Relaxed crystal structures

AgTiVO5 (I4/mmm), relaxed in r2SCAN:
{"group": "I4/mmm", "cell": {"a": 6.501, "c": 13.018}, "sites": [["Ag", "2a", 0, 0, 0], ["Ag", "2b", 0, 0, 0.5], ["Ti", "4e", 0, 0, 0.2187], ["V", "4d", 0, 0.5, 0.25], ["O", "4e", 0, 0, 0.3469], ["O", "16n", 0, 0.2872, 0.1722]]}

AgTiVO5 (P21/c), relaxed in r2SCAN:
{"group": "P2_1/a", "cell": {"a": 7.321, "b": 8.875, "c": 6.86, "beta": 114.23}, "sites": [["Ag", "4e", 0.2289, 0.4254, 0.2451], ["Ti", "4e", 0.5209, 0.2584, 0.7466], ["V", "4e", 0.7484, 0.4301, 0.2501], ["O", "4e", 0.7491, 0.3152, 0.7472], ["O", "4e", 0.9099, 0.3158, 0.4461], ["O", "4e", 0.0869, 0.1801, 0.0466], ["O", "4e", 0.3811, 0.4576, 0.6481], ["O", "4e", 0.6189, 0.0465, 0.8444]]}

AgTiVO5 (Pna21), relaxed in r2SCAN:
{"group": "Pna2_1", "cell": {"a": 12.738, "b": 6.486, "c": 10.77}, "sites": [["Ag", "4a", 0.3095, 0.8426, 0.67], ["Ag", "4a", 0.1142, 0.7648, 0.8322], ["Ti", "4a", 0.3756, 0.5632, -0.0517], ["Ti", "4a", 0.2092, 0.3286, 0.7293], ["V", "4a", 0.4712, 0.3247, 0.6729], ["V", "4a", 0.189, 0.5676, 0.4483], ["O", "4a", 0.4723, 0.5405, 0.7608], ["O", "4a", 0.4828, 0.3777, 0.5156], ["O", "4a", 0.3532, 0.2083, 0.6947], ["O", "4a", 0.5636, 0.1409, 0.722], ["O", "4a", 0.2515, 1.0252, 0.3411], ["O", "4a", 0.1825, 0.0947, 0.5932], ["O", "4a", 0.1272, 0.3547, 0.3921], ["O", "4a", 0.1042, 0.7693, 0.4533], ["O", "4a", 0.297, 0.6139, 0.3567], ["O", "4a", 0.2378, 0.5323, 0.5949]]}

AgTiVO5 (Pnma), relaxed in r2SCAN:
{"group": "Pnma", "cell": {"a": 6.281, "b": 3.639, "c": 17.132}, "sites": [["Ag", "4c", 0.8882, 0.75, 0.21], ["Ti", "4c", 0.8143, 0.25, 0.0372], ["V", "4c", 0.2809, 0.25, 0.1137], ["O", "4c", 0.748, 0.25, 0.9095], ["O", "4c", 0.1457, 0.25, 0.9931], ["O", "4c", 0.5456, 0.25, 0.0741], ["O", "4c", 0.9629, 0.25, 0.1295], ["O", "4c", 0.3282, 0.25, 0.2084]]}

AgTiVO5 (P21/m), relaxed in r2SCAN:
{"group": "P2_1/m", "cell": {"a": 6.245, "b": 3.642, "c": 8.811, "beta": 91.21}, "sites": [["Ag", "2e", 0.7925, 0.25, 0.4604], ["Ti", "2e", 0.8179, 0.25, 0.0729], ["V", "2e", 0.2846, 0.25, 0.2203], ["O", "2e", 0.7399, 0.25, 0.8255], ["O", "2e", 0.1455, 0.25, 0.9894], ["O", "2e", 0.5503, 0.25, 0.1455], ["O", "2e", 0.9704, 0.25, 0.2518], ["O", "2e", 0.3394, 0.25, 0.4054]]}

AgTiVO5 (P21/m), no spin, relaxed in r2SCAN:
{"group": "P2_1/m", "cell": {"a": 6.296, "b": 3.651, "c": 8.806, "beta": 90.03}, "sites": [["Ag", "2e", 0.8645, 0.75, 0.392], ["Ti", "2e", 0.8127, 0.25, 0.0693], ["V", "2e", 0.2822, 0.25, 0.2219], ["O", "2e", 0.7471, 0.25, 0.8296], ["O", "2e", 0.1452, 0.25, 0.9857], ["O", "2e", 0.5482, 0.25, 0.1463], ["O", "2e", 0.9644, 0.25, 0.2512], ["O", "2e", 0.325, 0.25, 0.4031]]}

AgTiVO5 (Pnma), relaxed in r2SCAN:
{"group": "Pnma", "cell": {"a": 7.629, "b": 6.72, "c": 8.234}, "sites": [["Ag", "4a", 0, 0, 0], ["Ti", "4c", 0.3272, 0.25, 0.2155], ["V", "4c", 0.3855, 0.75, 0.1066], ["O", "4c", 0.1022, 0.25, 0.1772], ["O", "4c", 0.5791, 0.75, 0.0025], ["O", "4c", 0.2223, 0.75, 0.9635], ["O", "8d", 0.3642, 0.5418, 0.2257]]}

AgTiVO5 (P212121), relaxed in r2SCAN:
{"group": "P2_12_12_1", "cell": {"a": 8.141, "b": 5.929, "c": 8.713}, "sites": [["Ag", "4a", 0.5794, 0.762, 0.1032], ["Ti", "4a", 1.0016, 0.0011, 0.2461], ["V", "4a", 0.3128, 0.2439, 0.032], ["O", "4a", 0.1269, 0.2476, 0.1462], ["O", "4a", 0.466, 0.2073, 0.1539], ["O", "4a", 0.3444, 0.4868, 0.9269], ["O", "4a", 0.3194, 0.027, 0.9031], ["O", "4a", 0.9025, 0.2281, 0.351]]}

AgTiVO5 (P21/c), relaxed in r2SCAN:
{"group": "P2_1/n", "cell": {"a": 7.48, "b": 11.084, "c": 5.358, "beta": 108.99}, "sites": [["Ag", "4e", 0.2229, 0.1156, 0.1032], ["Ti", "4e", 0.835, 0.0735, 0.4062], ["V", "4e", 0.0274, 0.3512, 0.2373], ["O", "4e", 0.947, 0.219, 0.3284], ["O", "4e", 0.8374, 0.4384, 0.064], ["O", "4e", 0.1654, 0.3217, 0.0393], ["O", "4e", 0.159, 0.4246, 0.5096], ["O", "4e", 0.0099, 0.0352, 0.7203]]}

AgTiVO5 (P-1), relaxed in r2SCAN:
{"group": "P-1", "cell": {"a": 7.012, "b": 7.697, "c": 5.458, "alpha": 110.39, "beta": 108.98, "gamma": 53.05}, "sites": [["Ag", "2i", 0.3683, 0.8092, 0.5833], ["Ti", "2i", 0.0791, 0.1435, 0.1564], ["V", "2i", 0.2918, 0.3048, 0.8267], ["O", "2i", 0.9285, 1.0227, 0.1933], ["O", "2i", 0.1189, 0.2594, 0.547], ["O", "2i", 0.2764, 0.2387, 0.0855], ["O", "2i", 0.5824, 0.1366, 0.7629], ["O", "2i", 0.2022, 0.5796, 0.9047]]}

AgTiVO5 (C2/m), relaxed in r2SCAN:
{"group": "C2/m", "cell": {"a": 11.983, "b": 3.642, "c": 8.908, "beta": 86.39}, "sites": [["Ag", "4i", 0.6253, 0, 0.4911], ["V", "4i", 0.9303, 0, 0.1658], ["Ti", "4i", 0.2232, 0, 0.1628], ["O", "4i", 0.3965, 0, 0.1425], ["O", "4i", 0.0702, 0, 0.1042], ["O", "4i", 0.7636, 0, 0.1147], ["O", "4i", 0.9311, 0, 0.3497], ["O", "4i", 0.2002, 0, 0.355]]}

AgTiVO5 (P-1), relaxed in r2SCAN:
{"group": "P-1", "cell": {"a": 6.245, "b": 7.282, "c": 8.992, "alpha": 88.94, "beta": 86.11, "gamma": 72.97}, "sites": [["Ag", "2i", 0.2424, 0.1917, 0.4964], ["Ag", "2i", 0.2465, 0.689, 0.4915], ["V", "2i", 0.8553, 0.0333, 0.1634], ["Ti", "2i", 0.8512, 0.5322, 0.1671], ["Ti", "2i", 0.4376, 0.8885, 0.1672], ["V", "2i", 0.4358, 0.3861, 0.1605], ["O", "2i", 0.7783, 0.8087, 0.1437], ["O", "2i", 0.7758, 0.2966, 0.1375], ["O", "2i", 0.1383, 0.9658, 0.1024], ["O", "2i", 0.1627, 0.4546, 0.0976], ["O", "2i", 0.511, 0.1254, 0.1144], ["O", "2i", 0.5074, 0.6141, 0.1257], ["O", "2i", 0.8599, 0.0306, 0.3449], ["O", "2i", 0.8558, 0.5241, 0.3586], ["O", "2i", 0.3874, 0.9, 0.3578], ["O", "2i", 0.3966, 0.3882, 0.3412]]}

AgTiVO5 (Pmn21), relaxed in r2SCAN:
{"group": "Pmn2_1", "cell": {"a": 3.626, "b": 4.834, "c": 11.535}, "sites": [["Ag", "2a", 0, 0.0882, 0.745], ["V", "2a", 0, 0.4016, 0.4055], ["Ti", "2a", 0, 0.4015, 0.1054], ["O", "2a", 0, 0.5362, 0.2643], ["O", "2a", 0, 0.4883, 0.5722], ["O", "2a", 0, 0.5023, 0.932], ["O", "2a", 0, 0.0717, 0.3886], ["O", "2a", 0, 0.0541, 0.1246]]}

AgTiVO5 (C2/m), relaxed in r2SCAN:
{"group": "I2/m", "cell": {"a": 11.935, "b": 3.658, "c": 17.958, "beta": 85.84}, "sites": [["Ag", "4i", 0.621, 0, 0.5003], ["Ag", "4i", 0.1247, 0.5, 0.4926], ["Ti", "4i", 0.2209, 0, 0.3297], ["Ti", "4i", 0.4267, 0.5, 0.3336], ["V", "4i", 0.7181, 0.5, 0.3349], ["V", "4i", 0.9241, 0, 0.3328], ["O", "4i", 0.3901, 0, 0.3212], ["O", "4i", 0.8857, 0.5, 0.3202], ["O", "4i", 0.0623, 0, 0.2998], ["O", "4i", 0.5872, 0.5, 0.3006], ["O", "4i", 0.2548, 0.5, 0.3064], ["O", "4i", 0.7545, 0, 0.3154], ["O", "4i", 0.4307, 0.5, 0.429], ["O", "4i", 0.926, 0, 0.4239], ["O", "4i", 0.1918, 0, 0.4256], ["O", "4i", 0.6957, 0.5, 0.4254]]}

AgTiVO5 (P21/c), relaxed in r2SCAN+rVV10:
{"group": "P2_1/n", "cell": {"a": 7.459, "b": 11.065, "c": 5.3, "beta": 108.85}, "sites": [["Ag", "4e", 0.2274, 0.1178, 0.1016], ["Ti", "4e", 0.8356, 0.0731, 0.4038], ["V", "4e", 0.027, 0.3514, 0.2338], ["O", "4e", 0.9484, 0.2191, 0.3286], ["O", "4e", 0.836, 0.4383, 0.061], ["O", "4e", 0.1627, 0.321, 0.0304], ["O", "4e", 0.1601, 0.4257, 0.5066], ["O", "4e", 0.009, 0.0354, 0.7228]]}

AgTiVO5 (P-1), relaxed in r2SCAN+rVV10:
{"group": "P-1", "cell": {"a": 6.234, "b": 7.274, "c": 8.843, "alpha": 89.32, "beta": 87.07, "gamma": 72.97}, "sites": [["Ag", "2i", 0.2393, 0.192, 0.4922], ["Ag", "2i", 0.243, 0.689, 0.4877], ["V", "2i", 0.8593, 0.0336, 0.1642], ["Ti", "2i", 0.8553, 0.5326, 0.1677], ["Ti", "2i", 0.442, 0.8886, 0.1673], ["V", "2i", 0.4405, 0.3863, 0.1608], ["O", "2i", 0.7824, 0.8089, 0.1445], ["O", "2i", 0.7793, 0.2969, 0.1379], ["O", "2i", 0.1413, 0.9664, 0.102], ["O", "2i", 0.1649, 0.4545, 0.0978], ["O", "2i", 0.5138, 0.1255, 0.1143], ["O", "2i", 0.5101, 0.6146, 0.125], ["O", "2i", 0.8691, 0.0314, 0.3486], ["O", "2i", 0.8634, 0.525, 0.3622], ["O", "2i", 0.3941, 0.9002, 0.3608], ["O", "2i", 0.4057, 0.3892, 0.3445]]}

NaTiVO5 (P21/c), no spin, relaxed in r2SCAN:
{"group": "P2_1/a", "cell": {"a": 7.226, "b": 8.852, "c": 6.821, "beta": 114.05}, "sites": [["Na", "4e", 0.2377, 0.4273, 0.2483], ["Ti", "4e", 0.5176, 0.2562, 0.7479], ["V", "4e", 0.7481, 0.4293, 0.2494], ["O", "4e", 0.7486, 0.3138, 0.7488], ["O", "4e", 0.9073, 0.3119, 0.4424], ["O", "4e", 0.0879, 0.1857, 0.0527], ["O", "4e", 0.3871, 0.4592, 0.6508], ["O", "4e", 0.6141, 0.043, 0.8452]]}

NaTiVO5 (P21/c), no spin, relaxed in r2SCAN:
{"group": "P2_1/n", "cell": {"a": 7.409, "b": 11.029, "c": 5.347, "beta": 107.96}, "sites": [["Na", "4e", 0.1837, 0.1062, 0.1119], ["Ti", "4e", 0.8343, 0.0719, 0.3969], ["V", "4e", 0.0322, 0.3526, 0.2355], ["O", "4e", 0.9596, 0.216, 0.3229], ["O", "4e", 0.8376, 0.4372, 0.0698], ["O", "4e", 0.166, 0.3202, 0.032], ["O", "4e", 0.1667, 0.4268, 0.5035], ["O", "4e", 0.0008, 0.0347, 0.7176]]}

AgTiVO5 (P-1), relaxed in r2SCAN:
{"group": "P-1", "cell": {"a": 6.252, "b": 7.279, "c": 9.68, "alpha": 112.29, "beta": 93.2, "gamma": 73.12}, "sites": [["Ag", "2i", 0.2542, 0.1849, 0.4946], ["Ag", "2i", 0.231, 0.6853, 0.491], ["V", "2i", 0.8524, 0.8696, 0.1642], ["Ti", "2i", 0.8557, 0.3704, 0.1663], ["Ti", "2i", 0.434, 0.7243, 0.1647], ["V", "2i", 0.4408, 0.2232, 0.1641], ["O", "2i", 0.7747, 0.6351, 0.1431], ["O", "2i", 0.7792, 0.1191, 0.1388], ["O", "2i", 0.1333, 0.763, 0.0963], ["O", "2i", 0.1684, 0.2625, 0.1041], ["O", "2i", 0.5071, 0.9421, 0.1245], ["O", "2i", 0.5143, 0.4245, 0.1167], ["O", "2i", 0.8648, 0.9597, 0.3458], ["O", "2i", 0.8578, 0.4665, 0.3587], ["O", "2i", 0.3813, 0.8305, 0.3555], ["O", "2i", 0.4069, 0.3266, 0.3459]]}

AgTiVO5 (Cc), relaxed in r2SCAN:
{"group": "Cc", "cell": {"a": 8.035, "b": 10.891, "c": 5.014, "beta": 108.45}, "sites": [["Ag", "4a", 0, 0.103, 0], ["Ti", "4a", 0.1007, 0.4191, 0.8785], ["V", "4a", 0.3039, 0.1569, 0.6905], ["O", "4a", 0.1226, 0.0839, 0.5119], ["O", "4a", 0.2141, 0.4544, 0.2441], ["O", "4a", 0.2388, 0.2889, 0.8235], ["O", "4a", 0.4262, 0.1924, 0.4705], ["O", "4a", 0.4353, 0.065, 0.964]]}

AgTiVO5 (Cc), relaxed in r2SCAN+rVV10:
{"group": "Cc", "cell": {"a": 7.971, "b": 10.871, "c": 4.985, "beta": 108.95}, "sites": [["Ag", "4a", 0, 0.1049, 0], ["Ti", "4a", 0.0957, 0.4195, 0.888], ["V", "4a", 0.297, 0.1573, 0.6956], ["O", "4a", 0.1116, 0.0857, 0.5149], ["O", "4a", 0.2099, 0.453, 0.2585], ["O", "4a", 0.2349, 0.2895, 0.8325], ["O", "4a", 0.419, 0.1926, 0.4741], ["O", "4a", 0.4284, 0.0639, 0.9713]]}
